Relaxed structures: Pnma Mg2SiO4(101) on P-42m AgIn5Se8(001)

1 cell of Mg2SiO4(101) on 2 of AgIn5Se8(001), with [010] along [010]; the film is strained by +4.0% and −2.2% in the plane and −0.3% along its normal. The learned potential PET-MAD placed the film on the substrate, for up to three pairs of terminations. DFT then relaxed up to 6 Å on each side of the interface, with the rest of the substrate held and the rest of the film rigid, and the same atoms of each slab alone.

The interface (4 Ag, 20 In, 40 Mg, 80 O, 32 Se and 20 Si atoms), relaxed in r2SCAN+rVV10:
196
Lattice="0 5.8092 0 -11.6184 0 0 0 0 57.6" pbc="T T F"
Ag -0.003 0.003 6.821
Se -7.252 1.457 6.958
Se -1.731 1.735 7.017
Se -9.887 4.085 7.017
Se -4.375 4.37 6.953
In -8.605 0.021 8.515
In -5.807 2.91 8.459
In -3.013 5.795 8.513
In -11.617 2.909 8.562
Se -10.284 1.287 10.191
Se -4.516 1.35 10.212
Se -7.105 4.465 10.214
Se -1.339 4.527 10.191
In -8.714 2.905 11.524
In -2.905 2.905 11.524
Se -7.115 1.306 12.831
Se -1.306 1.306 12.831
Se -10.313 4.504 12.831
Se -4.504 4.504 12.831
In -8.714 0 14.512
In -2.905 0 14.512
In -5.809 2.905 14.512
In 0 2.905 14.512
Se -10.017 1.601 16.027
Se -4.208 1.601 16.027
Se -7.41 4.208 16.027
Se -1.601 4.208 16.027
Ag -5.809 0 17.391
Ag 0 0 17.391
Se -7.41 1.601 18.754
Se -1.601 1.601 18.754
Se -10.017 4.208 18.754
Se -4.208 4.208 18.754
In -8.714 0 20.269
In -2.905 0 20.269
In -5.809 2.905 20.269
In 0 2.905 20.269
Se -10.313 1.306 21.95
Se -4.504 1.306 21.95
Se -7.115 4.504 21.95
Se -1.306 4.504 21.95
In -8.714 2.905 23.257
In -2.905 2.905 23.257
Se -4.471 4.551 24.538
Se -7.189 1.256 24.588
Se -1.318 1.324 24.587
Se -10.341 4.468 24.573
In -5.723 2.849 26.113
In -8.89 0.081 26.286
In -0.01 2.882 26.305
In -2.865 5.757 26.292
Se -7.454 4.137 27.562
Se -4.207 1.598 27.687
Se -10.225 1.488 27.885
Se -1.307 4.461 27.86
Ag -5.826 5.4 28.889
Mg -2.528 3.158 29.991
Mg -8.384 3.543 30.004
O -4.443 3.536 30.284
O -9.695 4.839 30.295
O -4.494 0.396 30.376
O -9.229 1.967 30.816
O -1.642 1.936 31.201
Mg -5.387 1.963 31.213
O -2.385 4.716 31.209
Si -4.007 4.881 31.184
Mg -11.194 1.903 31.275
O -7.107 3.188 31.526
O -6.968 0.671 31.716
Si -10.172 4.841 31.808
Si -8.048 1.844 31.947
O -11.127 3.57 32.242
O -11.118 0.284 32.274
Si -2.397 1.895 32.65
O -4.06 1.931 32.66
O -4.664 4.814 32.68
Mg -6.896 4.826 32.853
Mg -1.137 4.794 32.876
O -9.02 4.818 33.014
O -8.702 1.906 33.442
O -2.112 0.596 33.597
O -2.078 3.167 33.636
Mg -10.041 0.441 34.095
Mg -4.237 0.457 34.074
Mg -10.04 3.368 34.074
Mg -4.181 3.381 34.083
O -6.353 3.524 34.53
O -6.356 0.286 34.558
O -11.388 4.805 34.683
O -11.102 1.909 35.053
Mg -7.403 1.905 35.224
Mg -1.574 1.896 35.281
O -3.836 1.902 35.467
Si -6.003 4.804 35.503
O -4.341 4.814 35.511
O -9.073 0.623 35.959
O -9.059 3.184 35.96
Si -0.501 4.799 36.115
Si -10.027 1.905 36.316
O -1.455 0.273 36.472
O -1.469 3.521 36.47
O -6.188 1.891 36.919
Si -4.526 1.901 36.927
O -6.69 4.798 36.966
Mg -8.955 4.805 37.166
Mg -3.134 4.809 37.191
O -11.049 4.803 37.385
O -10.746 1.896 37.764
O -4.194 0.616 37.888
O -4.173 3.183 37.885
Mg -6.312 0.448 38.354
Mg -0.499 0.448 38.354
Mg -6.31 3.353 38.355
Mg -0.502 3.352 38.354
O -8.425 0.28 38.82
O -8.447 3.522 38.825
O -1.873 4.81 38.944
O -1.57 1.9 39.322
Mg -9.487 1.897 39.517
Mg -3.666 1.899 39.543
O -5.93 1.907 39.743
Si -8.094 4.804 39.781
O -6.432 4.814 39.789
O -11.164 0.623 40.238
O -11.15 3.184 40.238
Si -2.592 4.799 40.393
Si -0.5 1.905 40.594
O -3.546 0.273 40.749
O -3.561 3.521 40.748
O -8.28 1.891 41.197
Si -6.617 1.901 41.205
O -8.781 4.798 41.244
Mg -11.046 4.805 41.444
Mg -5.226 4.809 41.469
O -1.522 4.803 41.663
O -1.219 1.896 42.042
O -6.286 0.616 42.166
O -6.264 3.183 42.163
Mg -8.403 0.448 42.632
Mg -2.591 0.448 42.632
Mg -8.401 3.353 42.633
Mg -2.593 3.352 42.632
O -10.517 0.28 43.098
O -10.538 3.522 43.102
O -3.965 4.81 43.222
O -3.661 1.9 43.601
Mg -11.578 1.897 43.795
Mg -5.758 1.899 43.821
O -8.021 1.907 44.021
Si -10.185 4.804 44.059
O -8.523 4.814 44.067
O -1.637 0.623 44.516
O -1.623 3.184 44.516
Si -4.683 4.799 44.671
Si -2.591 1.905 44.872
O -5.638 0.273 45.028
O -5.652 3.521 45.026
O -10.371 1.891 45.475
Si -8.709 1.901 45.483
O -10.873 4.798 45.522
Mg -1.519 4.805 45.722
Mg -7.3 4.809 45.766
O -3.601 4.793 45.921
O -3.338 1.892 46.286
O -8.358 3.192 46.43
O -8.349 0.625 46.455
Mg -4.633 0.451 46.911
Mg -4.648 3.321 46.877
Mg -10.463 3.356 46.941
Mg -10.531 0.501 46.951
O -1.051 0.217 47.314
O -0.942 3.427 47.361
O -5.958 4.775 47.535
O -5.673 1.886 47.961
Mg -7.837 1.909 48.11
Mg -1.863 1.833 48.241
Si -0.725 4.751 48.28
O -10.022 1.968 48.4
O -10.677 4.872 48.356
O -3.587 3.206 48.696
O -3.551 0.679 48.759
Si -6.604 4.718 49.026
Si -4.514 1.951 49.158
O -7.597 0.236 49.339
O -7.658 3.523 49.296
O -1.483 4.687 49.711
Mg -9.215 4.785 49.744
Mg -3.505 4.821 49.717
O -0.618 1.495 49.863
Si -10.679 1.976 49.953
O -5.476 4.95 50.198
O -10.481 3.471 50.631
O -10.009 0.651 50.745
O -5.031 2 50.658
Mg -6.418 0.784 50.781
Mg -11.612 5.341 50.755

The strained slab of Pnma Mg2SiO4(101) alone (40 Mg, 80 O and 20 Si atoms), relaxed in r2SCAN+rVV10:
140
Lattice="0 5.8092 0 -11.6184 0 0 0 0 33.6" pbc="T T F"
O -4.72 3.568 6.542
Mg -8.289 3.697 6.509
O -4.248 0.568 6.649
Mg -3.115 2.456 6.596
O -9.678 4.91 6.63
O -9.236 2.051 7.078
Si -4.048 4.888 7.34
O -2.492 4.401 7.439
O -1.611 1.778 7.595
Mg -11.209 1.915 7.576
Mg -5.506 1.873 7.551
O -7.058 0.614 7.988
O -7.117 3.138 7.952
Si -10.198 4.857 8.133
Si -8.113 1.81 8.255
O -11.161 3.584 8.528
O -11.127 0.301 8.597
O -4.027 1.974 8.924
O -4.697 4.881 8.894
Si -2.36 1.834 9.032
Mg -1.227 4.73 9.071
Mg -6.881 4.811 9.186
O -9.042 4.791 9.33
O -8.766 1.867 9.742
O -2.166 0.506 9.945
O -2.039 3.11 9.993
Mg -4.175 3.413 10.343
Mg -10.077 0.418 10.42
Mg -4.265 0.457 10.356
Mg -10.08 3.354 10.379
O -6.36 3.522 10.834
O -6.37 0.282 10.86
O -11.388 4.79 11
O -11.121 1.897 11.371
Mg -7.419 1.902 11.538
Mg -1.588 1.887 11.63
O -3.863 1.906 11.762
Si -6.012 4.8 11.81
O -4.351 4.809 11.818
O -9.082 0.618 12.266
O -9.069 3.179 12.267
Si -0.511 4.794 12.421
Si -10.036 1.9 12.622
O -1.465 0.268 12.778
O -1.479 3.516 12.776
O -6.198 1.886 13.226
Si -4.536 1.896 13.234
O -6.7 4.793 13.272
Mg -8.964 4.801 13.473
Mg -3.144 4.804 13.498
O -11.059 4.798 13.692
O -10.756 1.891 14.071
O -4.204 0.611 14.195
O -4.183 3.178 14.191
Mg -6.321 0.443 14.66
Mg -0.509 0.443 14.661
Mg -6.32 3.348 14.661
Mg -0.511 3.347 14.66
O -8.435 0.275 15.126
O -8.456 3.517 15.131
O -1.883 4.805 15.251
O -1.579 1.895 15.629
Mg -9.496 1.892 15.824
Mg -3.676 1.894 15.85
O -5.94 1.902 16.049
Si -8.104 4.8 16.088
O -6.442 4.809 16.096
O -11.174 0.618 16.544
O -11.16 3.179 16.545
Si -2.602 4.794 16.699
Si -0.509 1.9 16.9
O -3.556 0.268 17.056
O -3.57 3.516 17.054
O -8.289 1.886 17.504
Si -6.627 1.896 17.512
O -8.791 4.793 17.55
Mg -11.056 4.801 17.751
Mg -5.235 4.804 17.776
O -1.532 4.798 17.97
O -1.229 1.891 18.349
O -6.295 0.611 18.473
O -6.274 3.178 18.469
Mg -8.413 0.443 18.938
Mg -2.6 0.443 18.939
Mg -8.411 3.348 18.939
Mg -2.603 3.347 18.938
O -10.526 0.275 19.404
O -10.548 3.517 19.409
O -3.974 4.805 19.529
O -3.671 1.895 19.907
Mg -11.588 1.892 20.102
Mg -5.767 1.894 20.127
O -8.031 1.902 20.327
Si -10.195 4.8 20.366
O -8.533 4.809 20.374
O -1.647 0.618 20.822
O -1.633 3.179 20.823
Si -4.693 4.794 20.977
Si -2.601 1.9 21.178
O -5.647 0.268 21.334
O -5.662 3.516 21.332
O -10.381 1.886 21.782
Si -8.718 1.896 21.79
O -10.882 4.793 21.828
Mg -1.528 4.801 22.029
Mg -7.31 4.804 22.072
O -3.61 4.788 22.227
O -3.347 1.887 22.592
O -8.367 3.187 22.736
O -8.359 0.62 22.761
Mg -4.643 0.446 23.217
Mg -4.658 3.316 23.183
Mg -10.473 3.351 23.248
Mg -10.541 0.497 23.258
O -1.06 0.212 23.62
O -0.951 3.422 23.667
O -5.967 4.77 23.842
O -5.683 1.881 24.267
Mg -7.847 1.904 24.417
Mg -1.873 1.828 24.547
Si -0.735 4.747 24.586
O -10.031 1.963 24.706
O -10.687 4.867 24.662
O -3.597 3.201 25.003
O -3.561 0.675 25.065
Si -6.614 4.713 25.333
Si -4.523 1.946 25.465
O -7.607 0.231 25.645
O -7.668 3.518 25.602
O -1.492 4.682 26.017
Mg -3.515 4.816 26.023
Mg -9.225 4.78 26.051
O -0.627 1.49 26.17
Si -10.689 1.971 26.259
O -5.486 4.945 26.504
O -10.491 3.466 26.938
O -5.041 1.995 26.964
O -10.019 0.646 27.051
Mg -6.427 0.779 27.088
Mg -0.004 5.336 27.061
